Relaxed surfaces of LiSc4Ge4 (Pnma)

Miller indices refer to the conventional cell with roughly a = 6.6 Å, b = 13.5 Å, c = 7.1 Å. A slab's termination, or an adsorbate's site, needn't be the most stable one. Unless it was free, the lattice is the bulk crystal's, which may come from another functional.

A (121) slab (48 Ge, 12 Li and 48 Sc atoms), relaxed in r2SCAN:
108
Lattice="9.9231 0 0 -0.7492 17.0217 0 0 0 28.1469" pbc="T T F"
Li 0.529 0.54 7.648
Ge 2.2 16.775 8.204
Sc 2.879 2.517 8.432
Sc 0.542 14.487 8.543
Sc 3.988 14.667 8.502
Ge 0.123 2.945 8.765
Li 8.57 8.23 8.93
Sc 7.763 1.388 9.062
Ge 5.557 2.979 9.075
Sc 5.816 9.893 9.241
Ge 6.107 15.87 9.436
Ge 8.53 16.026 9.405
Ge 6.304 7.266 9.577
Ge 4.785 12.384 9.593
Sc 7.917 4.856 9.705
Ge 0.089 12.123 9.673
Sc 4.446 5.334 9.756
Sc 7.407 13.311 9.803
Ge 8.178 10.527 10.221
Sc 4.817 0.469 10.27
Ge 2.323 6.873 10.353
Ge 2.196 15.485 10.404
Sc 1.208 0.779 10.61
Ge -0.117 6.754 10.617
Sc 1.019 9.469 10.728
Ge 3.618 10.411 10.743
Sc 1.29 4.327 10.917
Ge 3.624 2.907 10.969
Sc 2.41 12.809 10.97
Ge 8.948 2.626 11.138
Li 5.011 14.601 11.464
Li -0.094 14.751 11.484
Sc 4.446 8.06 11.612
Ge 6.33 5.918 11.757
Sc 7.94 8.348 12
Sc 7.414 16.805 12.043
Sc 6.328 3.07 12.069
Sc 5.806 11.541 12.234
Sc 9.286 11.84 12.425
Ge 7.441 13.996 12.45
Li 8.765 5.304 12.688
Li 3.957 5.196 12.775
Ge 5.566 0.235 12.865
Sc 1.362 7.071 13.019
Sc 2.544 15.624 13.068
Ge 0.227 16.977 13.237
Ge 3.935 13.197 13.473
Sc 3.389 2.008 13.58
Ge 0.212 9.545 13.551
Sc 2.854 10.471 13.631
Ge 1.463 13.13 13.568
Sc 9.781 2.418 13.66
Ge 1.684 4.472 13.687
Ge 5.565 9.299 13.837
Ge 3.609 7.722 14.31
Sc 6.32 6.551 14.516
Ge 7.49 12.55 14.46
Sc -0.607 14.604 14.487
Ge 7.711 3.891 14.579
Ge 8.962 7.477 14.596
Sc 5.785 15.014 14.567
Ge 5.239 3.825 14.674
Ge 8.947 0.045 14.91
Sc 6.629 1.397 15.079
Sc 7.812 9.951 15.128
Ge 3.608 16.787 15.282
Li 5.217 11.826 15.372
Li 0.409 11.718 15.459
Ge 1.733 3.026 15.697
Sc -0.112 5.182 15.721
Sc 3.368 5.481 15.913
Sc 1.76 0.217 16.104
Sc 1.234 8.673 16.146
Sc 2.846 13.951 16.078
Ge 2.844 11.104 16.39
Sc 4.728 8.962 16.535
Li 9.268 2.27 16.663
Li 4.163 2.421 16.683
Ge 0.226 14.396 17.008
Sc 6.764 4.212 17.177
Sc 7.884 12.694 17.23
Ge 5.55 14.115 17.178
Ge 5.556 6.611 17.404
Sc 8.155 7.553 17.418
Ge 9.291 10.268 17.53
Sc 7.966 16.243 17.537
Ge 6.978 1.537 17.743
Ge 6.851 10.149 17.794
Ge 0.996 6.495 17.926
Sc 4.357 16.553 17.877
Sc 1.767 3.711 18.344
Sc 4.728 11.688 18.391
Sc 1.257 12.166 18.442
Ge 9.085 4.899 18.474
Ge 4.389 4.638 18.554
Ge 2.87 9.756 18.57
Ge 0.644 0.995 18.742
Ge 3.067 1.151 18.711
Sc 3.358 7.128 18.906
Ge 3.617 14.042 19.072
Sc 1.411 15.634 19.084
Li 0.604 8.791 19.217
Ge 9.051 14.077 19.382
Sc 5.186 2.354 19.645
Sc 8.632 2.535 19.604
Sc 6.295 14.504 19.715
Ge 6.974 0.247 19.943
Li 8.645 16.482 20.498

A (121) slab (48 Ge, 12 Li and 48 Sc atoms), relaxed in r2SCAN:
108
Lattice="9.9231 0 0 -0.7492 17.0217 0 0 0 26.9389" pbc="T T F"
Ge 2.181 16.766 7.661
Sc 2.818 2.476 7.818
Sc 0.52 14.566 7.917
Sc 3.985 14.694 7.889
Ge 0.086 3.008 8.22
Li 3.541 8.302 8.206
Li 8.558 8.224 8.333
Sc 7.828 1.375 8.376
Ge 5.546 2.944 8.444
Sc 5.971 10.006 8.637
Ge 6.21 7.315 8.84
Ge 6.104 15.891 8.823
Ge 8.509 16.004 8.904
Ge 4.818 12.423 8.966
Sc 7.894 4.87 9.078
Ge 0.124 12.185 9.081
Sc 4.448 5.285 9.166
Sc 7.439 13.335 9.212
Ge 8.276 10.545 9.645
Sc 4.824 0.466 9.671
Ge 2.298 6.835 9.747
Ge 2.205 15.471 9.814
Sc 1.159 0.765 9.918
Ge -0.152 6.758 10.031
Ge 3.629 10.382 9.991
Sc 1.015 9.48 10.171
Sc 1.283 4.327 10.344
Ge 3.62 2.893 10.35
Sc 2.442 12.806 10.376
Ge 8.915 2.648 10.525
Li 5.011 14.617 10.857
Li -0.083 14.747 10.897
Sc 4.467 8.082 11.031
Ge 6.315 5.953 11.125
Sc 7.926 8.37 11.409
Sc 6.311 3.101 11.466
Sc 7.414 16.798 11.462
Sc 5.817 11.541 11.597
Sc 9.317 11.852 11.846
Ge 7.455 13.995 11.854
Li 8.74 5.314 12.069
Li 3.958 5.202 12.19
Ge 5.555 0.227 12.268
Sc 1.35 7.064 12.415
Sc 2.54 15.616 12.475
Ge 0.222 16.977 12.617
Ge 3.957 13.187 12.851
Sc 3.376 2.008 12.972
Sc 9.764 2.416 13.045
Ge 0.228 9.547 12.958
Sc 2.857 10.461 13.028
Ge 1.488 13.122 12.989
Ge 1.678 4.471 13.081
Ge 5.569 9.316 13.235
Ge 3.605 7.706 13.704
Sc 6.317 6.561 13.911
Ge 7.496 12.551 13.858
Sc -0.59 14.606 13.893
Ge 7.686 3.9 13.95
Ge 8.946 7.475 13.981
Sc 5.798 15.013 13.967
Ge 5.217 3.835 14.088
Ge 8.952 0.044 14.322
Sc 6.634 1.406 14.464
Sc 7.824 9.958 14.524
Li 5.216 11.819 14.749
Ge 3.619 16.795 14.67
Li 0.434 11.707 14.87
Ge 1.719 3.027 15.085
Sc -0.143 5.17 15.093
Sc 3.357 5.481 15.342
Sc 1.76 0.223 15.477
Sc 1.247 8.651 15.53
Sc 2.863 13.921 15.473
Ge 2.859 11.069 15.814
Sc 4.707 8.94 15.908
Li 9.257 2.275 16.042
Li 4.163 2.405 16.082
Ge 0.259 14.374 16.414
Sc 6.732 4.216 16.563
Sc 7.891 12.695 16.595
Ge 5.554 14.128 16.589
Sc 8.159 7.541 16.768
Ge 5.545 6.64 16.947
Ge 9.326 10.263 16.908
Sc 8.015 16.256 17.021
Ge 6.969 1.551 17.125
Ge 6.876 10.187 17.192
Ge 0.898 6.477 17.294
Sc 4.35 16.555 17.268
Sc 1.735 3.687 17.727
Sc 4.726 11.736 17.773
Ge 9.05 4.836 17.858
Sc 1.28 12.152 17.861
Ge 0.665 1.018 18.035
Ge 4.356 4.599 17.973
Ge 3.07 1.131 18.116
Ge 2.964 9.706 18.099
Sc 3.203 7.016 18.302
Ge 3.628 14.078 18.495
Li 0.616 8.798 18.606
Sc 1.345 15.646 18.563
Li 5.633 8.719 18.733
Ge 9.088 14.013 18.719
Sc 5.189 2.328 19.05
Sc 8.654 2.455 19.022
Sc 6.356 14.545 19.12
Ge 6.993 0.256 19.278

A (100) slab (32 Ge, 8 Li and 32 Sc atoms), relaxed in r2SCAN:
72
Lattice="7.2768 0 0 0 13.8503 0 0 0 28.6906" pbc="T T F"
Ge 0.496 10.388 7.373
Sc 5.924 8.408 7.948
Sc 5.924 12.367 7.948
Li 3.267 3.463 8.366
Sc 2.313 8.711 8.64
Sc 2.313 12.064 8.64
Ge 4.001 0.286 8.73
Ge 4.001 6.64 8.73
Ge 4.611 10.388 9.139
Ge 0.79 3.463 9.389
Sc 6.04 1.694 9.698
Sc 6.04 5.232 9.698
Ge 0.253 7.558 9.928
Ge 0.253 13.217 9.928
Li 7.212 10.388 9.976
Sc 2.254 1.417 10.591
Sc 2.254 5.508 10.591
Ge 2.851 10.388 10.835
Ge 4.371 3.463 10.95
Sc 4.965 8.262 11.101
Sc 4.965 12.514 11.101
Li 0.109 3.463 11.92
Ge 7.021 0.524 12.103
Ge 7.021 6.401 12.103
Sc 1.258 8.685 12.198
Sc 1.258 12.091 12.198
Ge 6.268 10.388 12.514
Ge 2.648 3.463 12.775
Sc 4.868 1.757 13.089
Sc 4.868 5.168 13.089
Ge 3.389 7.486 13.254
Li 3.724 10.388 13.327
Ge 3.389 13.29 13.254
Sc 1.385 1.366 14.175
Sc 1.385 5.559 14.175
Ge 0.703 10.388 14.31
Ge 6.574 3.463 14.38
Sc 5.891 8.291 14.516
Sc 5.891 12.484 14.516
Ge 3.887 0.561 15.437
Li 3.552 3.463 15.364
Ge 3.887 6.364 15.437
Sc 2.409 8.683 15.601
Sc 2.409 12.093 15.601
Ge 4.629 10.388 15.916
Ge 1.009 3.463 16.177
Sc 6.018 1.759 16.493
Sc 6.018 5.166 16.493
Ge 0.256 7.449 16.587
Ge 0.256 13.326 16.587
Li 7.168 10.388 16.771
Sc 2.312 1.337 17.59
Sc 2.312 5.588 17.59
Ge 2.906 10.388 17.741
Ge 4.426 3.463 17.856
Sc 5.022 8.342 18.1
Sc 5.022 12.433 18.1
Li 0.065 3.463 18.715
Ge 7.024 0.633 18.763
Ge 7.024 6.292 18.763
Sc 1.237 8.619 18.993
Sc 1.237 12.157 18.993
Ge 6.487 10.388 19.301
Ge 2.666 3.463 19.551
Ge 3.275 7.211 19.961
Ge 3.275 13.565 19.961
Sc 4.964 1.786 20.051
Sc 4.964 5.139 20.051
Li 4.009 10.388 20.324
Sc 1.353 1.483 20.743
Sc 1.353 5.442 20.743
Ge 6.781 3.463 21.317

A (101) slab (48 Ge, 12 Li and 48 Sc atoms), relaxed in r2SCAN:
108
Lattice="9.9231 0 0 0 13.8503 0 0 0 30.4666" pbc="T T F"
Ge 1.927 3.463 7.466
Ge 7.751 3.463 8.275
Sc 9.915 1.862 8.561
Ge 5.269 3.463 8.589
Sc 9.915 5.063 8.561
Sc 3.423 1.444 8.816
Sc 3.423 5.482 8.816
Sc 8.163 8.114 9.068
Sc 8.163 12.661 9.068
Ge 5.466 7.549 9.212
Ge 5.466 13.227 9.212
Ge 0.955 7.488 9.375
Li 0.68 10.388 9.38
Ge 0.955 13.288 9.375
Li 5.812 10.388 9.521
Ge 1.784 3.463 10.001
Sc 6.684 1.721 10.168
Sc 6.684 5.204 10.168
Sc 3.247 8.626 10.333
Sc 3.247 12.149 10.333
Ge 8.209 10.388 10.506
Ge 9.016 0.572 10.955
Ge 9.016 6.353 10.955
Li 4.256 3.463 11.085
Li 9.288 3.463 11.146
Ge 4.397 0.485 11.353
Ge 4.397 6.44 11.353
Sc 1.748 1.332 11.828
Sc 1.748 5.593 11.828
Sc 6.555 8.318 11.925
Sc 0.139 8.681 11.942
Sc 0.139 12.094 11.942
Sc 6.555 12.457 11.925
Ge 4.703 10.388 12.003
Ge 2.221 10.388 12.147
Ge 7.012 3.463 12.323
Ge 8.248 10.388 13.104
Ge 3.103 3.463 13.371
Sc 5.204 1.767 13.549
Ge 0.618 3.463 13.513
Sc 5.204 5.158 13.549
Sc 8.7 1.347 13.633
Sc 8.7 5.578 13.633
Sc 3.588 8.267 13.735
Sc 3.588 12.508 13.735
Ge 0.969 7.431 14.181
Ge 0.969 13.344 14.181
Li 5.992 10.388 14.365
Li 1.171 10.388 14.496
Ge 6.313 7.442 14.558
Ge 6.313 13.333 14.558
Ge 7.073 3.463 14.843
Sc 8.592 8.686 15.186
Sc 8.592 12.09 15.186
Sc 2.08 1.76 15.281
Sc 2.08 5.165 15.281
Ge 3.6 10.388 15.623
Ge 4.359 0.517 15.908
Ge 4.359 6.408 15.908
Li 9.501 3.463 15.97
Li 4.68 3.463 16.101
Ge 9.703 0.506 16.285
Ge 9.703 6.419 16.285
Sc 7.085 1.342 16.732
Sc 7.085 5.583 16.732
Sc 1.972 8.272 16.833
Sc 1.972 12.504 16.833
Sc 5.468 8.692 16.918
Sc 5.468 12.083 16.918
Ge 0.131 10.388 16.954
Ge 7.569 10.388 17.095
Ge 2.424 3.463 17.363
Ge 3.66 10.388 18.143
Ge 8.451 3.463 18.32
Sc 4.118 1.393 18.542
Sc 0.61 1.756 18.524
Ge 5.97 3.463 18.464
Sc 0.61 5.169 18.524
Sc 4.118 5.532 18.542
Sc 8.925 8.257 18.638
Sc 8.925 12.518 18.638
Ge 6.276 7.41 19.113
Ge 6.276 13.366 19.113
Li 1.384 10.388 19.321
Li 6.417 10.388 19.382
Ge 1.656 7.497 19.512
Ge 1.656 13.279 19.512
Ge 2.463 3.463 19.96
Sc 7.426 1.701 20.133
Sc 7.426 5.224 20.133
Sc 3.988 8.647 20.299
Sc 3.988 12.129 20.299
Ge 8.889 10.388 20.465
Li 4.86 3.463 20.945
Ge 9.717 0.562 21.091
Li 0.069 3.463 21.087
Ge 9.717 6.363 21.091
Ge 5.206 0.624 21.255
Ge 5.206 6.301 21.255
Sc 2.51 1.189 21.398
Sc 2.51 5.736 21.398
Sc 7.249 8.369 21.65
Sc 7.249 12.407 21.65
Sc 0.757 8.787 21.905
Ge 5.403 10.388 21.877
Sc 0.757 11.988 21.905
Ge 2.921 10.388 22.191
Ge 8.745 10.388 23.001

A (120) slab (48 Ge, 12 Li and 48 Sc atoms), relaxed in r2SCAN:
108
Lattice="7.2768 0 0 0 19.3365 0 0 0 29.1845" pbc="T T F"
Ge 4.442 16.438 7.341
Sc 5.81 18.656 7.714
Sc 4.732 13.71 7.81
Ge 4.036 1.109 8.004
Li 0.093 15.937 8.199
Ge 6.141 5.954 8.37
Sc 5.922 3.003 8.54
Ge 3.816 11.315 8.501
Sc 1.489 12.637 8.52
Ge 0.398 9.894 8.649
Ge 2.628 15.266 8.623
Sc 2.542 18.263 8.868
Li 3.71 5.474 9.041
Sc 5.198 8.551 9.017
Ge 0.301 0.819 9.195
Sc 1.102 7.393 9.268
Sc 2.34 2.519 9.377
Ge 0.72 4.719 9.423
Ge 6.596 14.101 9.753
Sc 5.952 11.46 10.133
Sc 4.931 16.253 10.072
Ge 7.064 17.88 10.144
Li 3.542 13.492 10.584
Sc 2.367 10.398 10.675
Sc 5.014 0.667 10.774
Ge 4.611 3.639 10.807
Ge 3.359 7.57 10.812
Ge 7.058 9.004 11.016
Sc 1.398 15.824 11.139
Ge 1 12.895 11.207
Sc 5.923 6.089 11.317
Li 7.184 3.065 11.409
Sc 2.334 5.059 11.678
Ge 3.407 17.912 11.685
Sc 1.263 0.215 11.774
Ge 2.918 2.354 12.06
Ge 4.362 11.782 12.334
Sc 6.019 13.903 12.535
Sc 4.877 9.09 12.601
Ge 3.913 15.547 12.618
Li 0.103 11.121 12.964
Sc 1.379 8.072 13.085
Ge 6.285 1.255 13.186
Sc 5.935 17.646 13.17
Ge 3.89 6.574 13.349
Ge 0.269 5.169 13.377
Ge 2.627 10.54 13.602
Sc 2.29 13.485 13.627
Sc 4.97 3.727 13.73
Li 3.75 0.647 13.797
Ge 0.262 15.553 14.1
Sc 1.28 2.674 14.19
Sc 2.365 17.198 14.184
Ge 0.714 19.33 14.469
Ge 6.563 9.422 14.715
Sc 5.997 6.742 14.995
Sc 4.912 11.554 15
Ge 7.015 13.2 15.084
Li 3.526 8.768 15.387
Sc 2.307 5.689 15.455
Sc 4.987 15.267 15.558
Ge 4.649 18.212 15.583
Ge 3.387 2.842 15.836
Ge 7.008 4.247 15.807
Ge 0.992 8.161 15.998
Sc 1.341 11.107 16.014
Sc 5.898 1.344 16.099
Li 7.174 17.631 16.22
Sc 2.4 0.326 16.583
Ge 3.364 13.205 16.567
Sc 1.258 14.85 16.65
Ge 2.915 16.97 16.851
Ge 4.359 7.062 17.124
Sc 6.013 9.201 17.41
Sc 4.943 4.357 17.507
Ge 3.87 10.841 17.499
Li 0.093 6.351 17.776
Sc 1.354 3.327 17.867
Sc 5.879 12.928 18.045
Ge 6.277 15.857 17.977
Ge 0.218 0.412 18.169
Ge 3.918 1.846 18.372
Ge 2.666 5.777 18.378
Sc 2.262 8.749 18.41
Sc 4.91 18.354 18.51
Li 3.735 15.261 18.6
Ge 0.213 10.873 19.04
Sc 2.346 12.499 19.113
Sc 1.325 17.293 19.051
Ge 0.681 14.651 19.432
Ge 6.557 4.696 19.762
Sc 4.936 6.897 19.808
Sc 6.174 2.023 19.916
Ge 6.976 8.597 19.989
Li 3.567 3.942 20.143
Sc 2.079 0.865 20.167
Sc 4.734 10.489 20.317
Ge 6.879 18.858 20.535
Sc 1.355 6.413 20.644
Ge 4.648 13.487 20.562
Sc 5.787 16.115 20.665
Ge 3.461 17.437 20.683
Ge 1.136 3.462 20.815
Li 7.184 12.816 20.986
Ge 3.24 8.307 21.181
Sc 2.544 15.042 21.375
Sc 1.467 10.097 21.47
Ge 2.835 12.314 21.844

A (021) slab (48 Ge, 12 Li and 48 Sc atoms), relaxed in r2SCAN:
108
Lattice="6.7466 0 0 0 20.0907 0 0 0 28.8414" pbc="T T F"
Ge 2.002 3.693 7.485
Ge 6.628 14.225 7.559
Ge 1.305 19.534 7.574
Sc 2.112 6.558 7.79
Sc 0.937 11.736 7.771
Sc 0.034 17.063 7.891
Ge 5.541 10.079 8
Sc 3.162 1.286 8.29
Li 4.376 4.37 8.258
Ge 1.113 9.033 8.294
Ge 0.073 4.928 8.395
Li 2.273 14.657 8.423
Ge 5.573 19.562 8.385
Sc 4.698 12.565 8.536
Sc 3.439 17.826 8.518
Sc 5.708 7.437 8.571
Ge 4.765 15.355 8.766
Sc 0.052 2.025 8.914
Ge 3.543 6.621 10.003
Sc 3.338 9.636 9.963
Ge 2.234 12.4 9.995
Ge 1.446 16.436 10.092
Sc 2.201 4.272 10.242
Sc 1.103 19.296 10.303
Ge 4.548 2.684 10.45
Li 1.131 7.286 10.734
Sc 6.667 10.298 10.695
Sc 0.069 14.053 10.663
Li 5.639 17.026 10.771
Ge 2.187 1.587 10.91
Sc 5.64 5.072 10.965
Sc 4.531 20.078 10.983
Ge 4.561 12.045 11.193
Ge 5.305 7.89 11.312
Sc 3.464 14.754 11.306
Ge 3.209 17.719 11.261
Ge 1.99 9.084 12.438
Sc 0.048 2.198 12.555
Ge 1.187 4.962 12.575
Ge 6.579 19.326 12.692
Sc 2.258 11.892 12.775
Sc 1.128 16.961 12.867
Ge 5.581 15.358 13.012
Sc 3.323 6.687 13.098
Li 4.478 9.707 13.075
Sc 3.435 2.875 13.211
Li 2.284 19.929 13.232
Ge 1.184 14.267 13.378
Ge 5.573 4.631 13.643
Ge 0.166 10.288 13.637
Sc 5.623 12.677 13.584
Sc 4.514 17.754 13.602
Sc 6.682 7.358 13.728
Ge 4.778 0.488 13.845
Ge 1.404 1.651 14.997
Sc 3.309 14.871 15.114
Sc 1.14 4.475 15.239
Ge 3.54 11.942 15.204
Ge 2.2 17.598 15.198
Sc 2.25 9.552 15.257
Ge 4.558 7.963 15.463
Li 5.658 2.3 15.61
Sc 0.062 19.354 15.63
Sc 6.697 15.542 15.743
Ge 2.208 6.872 15.83
Li 1.105 12.522 15.766
Sc 4.501 5.268 15.975
Ge 3.205 2.903 16.149
Sc 5.631 10.338 16.066
Ge 4.56 17.268 16.266
Sc 3.421 20.032 16.286
Ge 5.364 13.146 16.403
Sc 0.09 7.476 17.536
Ge 1.932 14.339 17.529
Ge 6.582 4.51 17.58
Ge 1.188 10.184 17.649
Ge 5.56 0.551 17.931
Sc 1.158 2.151 17.859
Sc 2.267 17.157 17.877
Li 2.266 5.203 18.07
Sc 3.294 11.932 18.147
Li 4.504 14.943 18.108
Sc 3.442 8.176 18.178
Ge 1.175 19.546 18.392
Sc 4.476 2.933 18.538
Sc 5.575 17.957 18.6
Ge 4.819 5.793 18.75
Ge 5.607 9.829 18.846
Ge 0.169 15.608 18.838
Sc 6.712 12.593 18.879
Sc 3.425 0.114 19.927
Ge 1.392 6.874 20.075
Sc 0.066 4.403 20.323
Sc 1.324 9.664 20.306
Sc 2.334 14.792 20.271
Li 5.646 7.572 20.418
Ge 3.446 17.301 20.446
Ge 2.2 2.668 20.456
Ge 4.487 13.196 20.547
Sc 6.535 0.853 20.551
Li 1.002 17.859 20.583
Ge 2.168 12.15 20.841
Sc 3.407 5.167 20.95
Sc 4.31 10.493 21.07
Sc 5.485 15.671 21.051
Ge 4.678 2.695 21.267
Ge 3.255 8.005 21.283
Ge 5.375 18.536 21.356

A (111) slab (48 Ge, 12 Li and 48 Sc atoms), relaxed in r2SCAN with the first 47 atoms held:
108
Lattice="9.9231 0 0 4.587 14.7074 0 0 0 29.3634" pbc="T T F"
Sc 9.327 14.14 11.743
Sc 5.833 14.572 11.801
Ge 8.947 1.801 11.88
Sc 12.785 9.948 12.109
Ge 7.49 12.157 12.243
Ge 10.15 9.015 12.27
Sc 11.253 6.517 12.497
Sc 6.312 2.421 12.595
Li 8.727 4.683 12.579
Ge 5.568 8.897 12.601
Li 3.932 4.631 12.725
Li 5.242 11.74 13.409
Ge 3.606 7.475 13.533
Sc 12.785 13.951 13.539
Sc 7.844 9.854 13.637
Li 10.37 11.688 13.555
Ge 1.684 4.215 13.891
Ge 8.947 7.356 13.864
Sc 6.312 6.424 14.025
Sc 3.341 1.8 14.333
Ge 10.15 14.571 14.254
Sc 9.77 2.231 14.391
Ge 12.797 11.328 14.565
Ge 5.568 14.452 14.586
Ge 7.662 3.898 14.778
Sc 7.844 13.056 14.78
Ge 5.185 3.844 14.928
Sc 11.169 8.905 15.03
Sc 4.741 9.275 15.259
Sc 9.77 5.432 15.535
Sc 3.341 5.803 15.763
Ge 9.325 10.863 15.865
Sc 6.666 1.652 16.013
Ge 6.848 10.81 16.015
Ge 8.942 0.255 16.207
Ge 1.713 3.38 16.228
Sc 4.741 12.476 16.402
Ge 4.36 0.137 16.539
Sc 11.169 12.907 16.46
Sc 8.199 8.284 16.768
Ge 5.563 7.351 16.929
Ge 12.826 10.493 16.902
Li 4.14 3.019 17.238
Sc 6.666 4.853 17.157
Sc 1.725 0.757 17.254
Ge 10.904 7.233 17.26
Li 9.268 2.967 17.384
Ge 4.827 10.772 7.726
Sc 7.446 11.308 7.7
Ge 10.067 10.456 7.907
Sc 5.837 8.254 8.026
Li 8.593 6.47 8.195
Ge 8.254 9.003 8.836
Li 9.854 13.396 8.784
Sc 12.37 11.397 8.94
Li 5.076 13.333 8.858
Ge 6.295 5.779 9.08
Sc 2.818 0.933 9.178
Ge 3.676 9.117 9.361
Ge 10.042 1.48 9.5
Sc 10.988 8.199 9.57
Ge 5.536 1.429 9.682
Sc 7.937 3.506 9.834
Sc 4.458 3.926 9.778
Ge 7.474 13.032 9.807
Ge 2.337 5.596 9.976
Sc 7.835 0.042 10.184
Ge 9.823 5.551 10.246
Sc 5.835 10.63 10.48
Sc 9.296 10.933 10.578
Sc 4.444 7.067 10.831
Sc 7.951 7.439 11.122
Sc 1.313 3.329 11.234
Ge 3.952 12.559 11.18
Ge 11.403 12.475 11.29
Ge 6.32 5.057 11.537
Ge 3.61 1.934 11.584
Li 5.705 10.008 18.146
Li 10.572 10.084 18.068
Sc 8.162 12.3 18.15
Ge 8.958 5.872 18.265
Ge 4.37 5.66 18.45
Sc 3.232 8.166 18.385
Ge 6.958 2.463 18.53
Sc 1.747 4.757 18.556
Ge 5.54 13.01 18.898
Sc 8.725 0.236 18.964
Sc 5.065 0.574 19.158
Ge 8.163 9.673 19.18
Ge 10.807 12.731 19.197
Ge 3.055 2.386 19.555
Sc 6.537 7.327 19.637
Sc 13.182 11.415 19.56
Ge 10.536 2.301 19.678
Sc 10.003 7.727 19.968
Sc 8.505 4.002 20.118
Sc 5.215 3.826 20.154
Ge 4.687 9.231 20.471
Sc 2.121 0.052 20.574
Ge 12.148 9.14 20.791
Sc 6.528 11.204 20.933
Ge 6.934 1.8 20.968
Ge 8.92 13.204 20.995
Sc 9.96 10.702 21.058
Ge 4.438 13.332 21.263
Sc 11.599 13.796 21.496
Ge 8.047 8.817 21.566
Li 9.364 1.241 21.753
